Relaxed structures: Pnnm NiSb2(101) on R32 Ni3Se2(10-11)

4 cells of NiSb2(101) on 9 of Ni3Se2(10-11), with [10-1] along [1-10-1]; the film is strained by +0.0% and −2.6% in the plane and +1.1% along its normal. The learned potential PET-MAD placed the film on the substrate, for up to three pairs of terminations. DFT then relaxed up to 6 Å on each side of the interface, with the rest of the substrate held and the rest of the film rigid, and the same atoms of each slab alone.

The interface (113 Ni, 64 Sb and 54 Se atoms), relaxed in r2SCAN+rVV10:
231
Lattice="12.5698 0 0 -0.1449 12.569 0 0 0 38.4" pbc="T T F"
Se 0.953 0.864 7.496
Se 5.143 0.864 7.496
Se 9.333 0.864 7.496
Se 0.904 5.054 7.496
Se 5.095 5.054 7.496
Se 9.284 5.054 7.496
Se 0.856 9.243 7.496
Se 5.046 9.243 7.496
Se 9.236 9.243 7.496
Ni 0.007 2.937 7.806
Ni 4.197 2.937 7.806
Ni 8.387 2.937 7.806
Ni -0.041 7.127 7.806
Ni 4.149 7.127 7.806
Ni 8.339 7.127 7.806
Ni -0.089 11.316 7.806
Ni 4.101 11.316 7.806
Ni 8.291 11.316 7.806
Ni 3.053 0.894 8.643
Ni 7.243 0.894 8.643
Ni 11.433 0.894 8.643
Ni 3.005 5.084 8.643
Ni 7.194 5.084 8.643
Ni 11.384 5.084 8.643
Ni 2.956 9.273 8.643
Ni 7.146 9.273 8.643
Ni 11.336 9.273 8.643
Ni 0.927 4.16 9.736
Ni 5.117 4.16 9.736
Ni 9.307 4.16 9.736
Ni 0.879 8.35 9.736
Ni 5.069 8.35 9.736
Ni 9.259 8.35 9.736
Ni 0.831 12.54 9.736
Ni 5.021 12.54 9.736
Ni 9.21 12.54 9.736
Se 2.983 3.002 9.761
Se 7.173 3.002 9.761
Se 11.363 3.002 9.761
Se 2.935 7.192 9.761
Se 7.125 7.192 9.761
Se 11.315 7.192 9.761
Se 2.887 11.381 9.761
Se 7.077 11.381 9.761
Se 11.267 11.381 9.761
Se 1.015 1.037 11.786
Se 5.205 1.037 11.786
Se 9.395 1.037 11.786
Ni 4.098 3.101 11.814
Ni 8.288 3.101 11.814
Ni 12.477 3.101 11.814
Se 0.967 5.226 11.786
Se 5.157 5.226 11.786
Se 9.347 5.226 11.786
Ni 4.049 7.29 11.814
Ni 8.239 7.29 11.814
Ni 12.429 7.29 11.814
Se 0.919 9.416 11.786
Se 5.109 9.416 11.786
Se 9.298 9.416 11.786
Ni 4.001 11.48 11.814
Ni 8.191 11.48 11.814
Ni 12.381 11.48 11.814
Ni 3.093 0.988 12.856
Ni 7.283 0.988 12.856
Ni 11.473 0.988 12.856
Ni 3.045 5.178 12.856
Ni 7.235 5.178 12.856
Ni 11.425 5.178 12.856
Ni 2.996 9.367 12.856
Ni 7.186 9.367 12.856
Ni 11.376 9.367 12.856
Ni 0.841 12.512 13.847
Se 3.036 3.096 13.937
Se 7.196 3.087 13.905
Se 11.403 3.087 13.912
Ni 0.966 4.195 13.925
Ni 5.123 4.193 13.931
Ni 9.332 4.169 13.861
Se 7.181 7.261 13.943
Ni 0.896 8.338 13.914
Ni 5.082 8.316 13.893
Ni 9.294 8.347 13.921
Se 2.913 11.43 13.914
Se 7.109 11.437 13.906
Se 11.301 11.43 13.915
Ni 5.039 12.524 13.854
Ni 9.226 12.509 13.856
Se 2.981 7.253 13.963
Se 11.388 7.263 13.965
Se 1.04 1.109 15.825
Se 9.427 1.026 15.906
Se 5.242 1.086 15.872
Ni 8.361 3.141 15.896
Ni 12.522 3.164 15.941
Se 9.39 5.284 15.916
Se 5.156 9.404 15.95
Ni 4.078 11.477 15.913
Ni 8.232 11.454 15.928
Ni 12.429 11.491 15.937
Ni 4.122 3.163 16.029
Ni 8.271 7.329 16.026
Se 0.934 9.412 16.024
Se 9.384 9.412 16.046
Se 1.064 5.238 16.117
Se 5.14 5.249 16.101
Ni 4.039 7.315 16.101
Ni 12.475 7.321 16.098
Ni 3.145 0.998 16.849
Ni 7.322 1.01 16.917
Ni 11.51 1.019 16.916
Ni 11.472 5.221 17.037
Ni 3.046 9.443 17.036
Ni 7.275 5.21 17.061
Ni 7.242 9.384 17.055
Ni 11.441 9.413 17.227
Ni 3.082 5.198 17.479
Ni 1.075 0.077 17.888
Se 7.343 3.033 17.963
Se 11.363 3.053 17.968
Ni 9.349 4.175 17.972
Se 2.934 11.546 18.001
Se 7.095 11.552 17.974
Ni 9.263 12.353 18.047
Ni 5.047 12.552 17.974
Se 3.118 2.856 18.142
Ni 5.203 8.421 18.117
Se 11.471 11.623 18.086
Ni 0.967 3.938 18.17
Ni 5.244 4.041 18.238
Se 11.43 7.241 18.239
Se 7.282 7.277 18.173
Ni 9.316 8.352 18.199
Se 3.068 7.486 18.262
Ni 0.931 8.451 18.314
Sb 3.071 4.924 20.233
Sb 6.044 9.657 20.216
Sb -0.1 9.68 20.312
Sb 9.233 11.092 20.278
Sb 9.359 4.793 20.375
Sb 0 3.578 20.508
Sb 6.159 3.51 20.565
Sb 3.018 11.035 20.663
Ni 8.342 8.866 20.907
Ni 2.207 2.637 21.017
Ni 11.482 11.917 20.986
Ni 5.233 5.687 21.145
Ni 2.057 8.829 21.07
Ni 5.218 11.92 21.055
Ni 8.408 2.614 21.151
Ni 11.509 5.699 21.152
Sb 1.274 0.362 21.535
Sb 10.686 1.643 21.535
Sb 7.595 0.296 21.615
Sb 4.401 1.597 21.607
Sb 1.197 6.599 21.641
Sb 7.509 6.597 21.583
Sb 10.59 7.956 21.579
Sb 4.333 7.916 21.672
Sb 8.283 9.73 23.326
Sb 2.113 3.469 23.384
Sb 5.212 4.766 23.446
Sb 1.999 9.721 23.433
Sb 5.146 11.033 23.413
Sb 11.422 11.064 23.356
Sb 8.377 3.465 23.463
Sb 11.48 4.783 23.466
Ni 10.638 2.512 24.049
Ni 10.55 8.827 24.043
Ni 1.097 11.988 24.043
Ni 4.353 2.505 24.08
Ni 1.177 5.699 24.078
Ni 7.459 5.709 24.073
Ni 4.267 8.801 24.102
Ni 7.388 11.966 24.067
Sb 3.509 0.254 24.771
Sb 9.806 0.253 24.758
Sb 6.626 1.638 24.782
Sb 0.353 1.666 24.751
Sb 3.431 6.553 24.789
Sb 9.708 6.577 24.777
Sb 0.238 7.934 24.775
Sb 6.562 7.955 24.761
Sb 4.281 3.423 26.469
Sb 10.566 3.423 26.469
Sb 1.117 4.785 26.468
Sb 7.402 4.785 26.468
Sb 4.209 9.707 26.469
Sb 10.494 9.707 26.469
Sb 1.045 11.07 26.468
Sb 7.33 11.07 26.468
Ni 0.271 2.545 27.189
Ni 6.556 2.545 27.189
Ni 3.375 5.654 27.186
Ni 9.66 5.654 27.186
Ni 0.198 8.829 27.189
Ni 6.483 8.829 27.189
Ni 3.302 11.939 27.186
Ni 9.587 11.939 27.186
Sb 5.698 0.288 27.823
Sb 11.983 0.288 27.823
Sb 2.536 1.614 27.823
Sb 8.821 1.614 27.823
Sb 5.625 6.573 27.823
Sb 11.91 6.573 27.823
Sb 2.463 7.899 27.823
Sb 8.748 7.899 27.823
Sb 0.089 3.386 29.685
Sb 6.374 3.386 29.685
Sb 3.203 4.806 29.68
Sb 9.488 4.806 29.68
Sb 0.017 9.67 29.685
Sb 6.302 9.67 29.685
Sb 3.131 11.091 29.68
Sb 9.416 11.091 29.68
Ni 2.404 2.466 30.111
Ni 8.689 2.466 30.111
Ni 5.506 5.713 30.11
Ni 11.791 5.713 30.11
Ni 2.331 8.751 30.111
Ni 8.616 8.751 30.111
Ni 5.433 11.998 30.11
Ni 11.718 11.998 30.11
Sb 1.449 0.326 30.962
Sb 7.734 0.326 30.962
Sb 4.572 1.56 30.957
Sb 10.857 1.56 30.957
Sb 1.377 6.611 30.962
Sb 7.662 6.611 30.962
Sb 4.5 7.844 30.957
Sb 10.785 7.844 30.957

The strained slab of Pnnm NiSb2(101) alone (32 Ni and 64 Sb atoms), relaxed in r2SCAN+rVV10:
96
Lattice="12.5698 0 0 -0.1449 12.569 0 0 0 24" pbc="T T F"
Sb 0.146 3.469 6.766
Sb 6.431 3.469 6.766
Sb 3.268 4.773 6.758
Sb 9.553 4.773 6.758
Sb 0.073 9.753 6.766
Sb 6.358 9.753 6.766
Sb 3.196 11.057 6.758
Sb 9.48 11.057 6.758
Ni 2.317 2.595 7.531
Ni 8.601 2.595 7.531
Ni 5.425 5.636 7.533
Ni 11.709 5.636 7.533
Ni 2.244 8.88 7.531
Ni 8.529 8.88 7.531
Ni 5.352 11.921 7.533
Ni 11.637 11.921 7.533
Sb 1.485 0.275 7.94
Sb 7.769 0.275 7.94
Sb 4.601 1.661 7.941
Sb 10.886 1.661 7.941
Sb 1.412 6.559 7.94
Sb 7.697 6.559 7.94
Sb 4.529 7.946 7.941
Sb 10.813 7.946 7.941
Sb 2.123 3.47 9.793
Sb 8.408 3.47 9.793
Sb 5.249 4.75 9.791
Sb 11.534 4.75 9.791
Sb 2.05 9.755 9.793
Sb 8.335 9.755 9.793
Sb 5.176 11.034 9.791
Sb 11.461 11.034 9.791
Ni 4.377 2.511 10.447
Ni 10.662 2.511 10.447
Ni 1.199 5.703 10.447
Ni 7.484 5.703 10.447
Ni 4.305 8.795 10.447
Ni 10.59 8.795 10.447
Ni 1.127 11.987 10.447
Ni 7.412 11.987 10.447
Sb 3.537 0.265 11.142
Sb 9.822 0.265 11.142
Sb 0.369 1.652 11.142
Sb 6.654 1.652 11.142
Sb 3.465 6.549 11.142
Sb 9.749 6.549 11.142
Sb 0.296 7.936 11.142
Sb 6.581 7.936 11.142
Sb 4.299 3.419 12.842
Sb 10.584 3.419 12.842
Sb 1.135 4.782 12.841
Sb 7.42 4.782 12.841
Sb 4.226 9.704 12.842
Sb 10.511 9.704 12.842
Sb 1.062 11.066 12.841
Sb 7.347 11.066 12.841
Ni 0.288 2.541 13.562
Ni 6.573 2.541 13.562
Ni 3.392 5.651 13.559
Ni 9.677 5.651 13.559
Ni 0.216 8.825 13.562
Ni 6.5 8.825 13.562
Ni 3.32 11.935 13.559
Ni 9.605 11.935 13.559
Sb 5.715 0.285 14.196
Sb 12 0.285 14.196
Sb 2.553 1.611 14.196
Sb 8.838 1.611 14.196
Sb 5.643 6.569 14.196
Sb 11.928 6.569 14.196
Sb 2.481 7.895 14.196
Sb 8.766 7.895 14.196
Sb 0.107 3.382 16.058
Sb 6.392 3.382 16.058
Sb 3.221 4.802 16.053
Sb 9.506 4.802 16.053
Sb 0.034 9.667 16.058
Sb 6.319 9.667 16.058
Sb 3.148 11.087 16.053
Sb 9.433 11.087 16.053
Ni 2.421 2.463 16.484
Ni 8.706 2.463 16.484
Ni 5.523 5.71 16.483
Ni 11.808 5.71 16.483
Ni 2.349 8.747 16.484
Ni 8.634 8.747 16.484
Ni 5.451 11.994 16.483
Ni 11.736 11.994 16.483
Sb 1.467 0.323 17.335
Sb 7.752 0.323 17.335
Sb 4.59 1.556 17.33
Sb 10.875 1.556 17.33
Sb 1.394 6.607 17.335
Sb 7.679 6.607 17.335
Sb 4.517 7.84 17.33
Sb 10.802 7.84 17.33
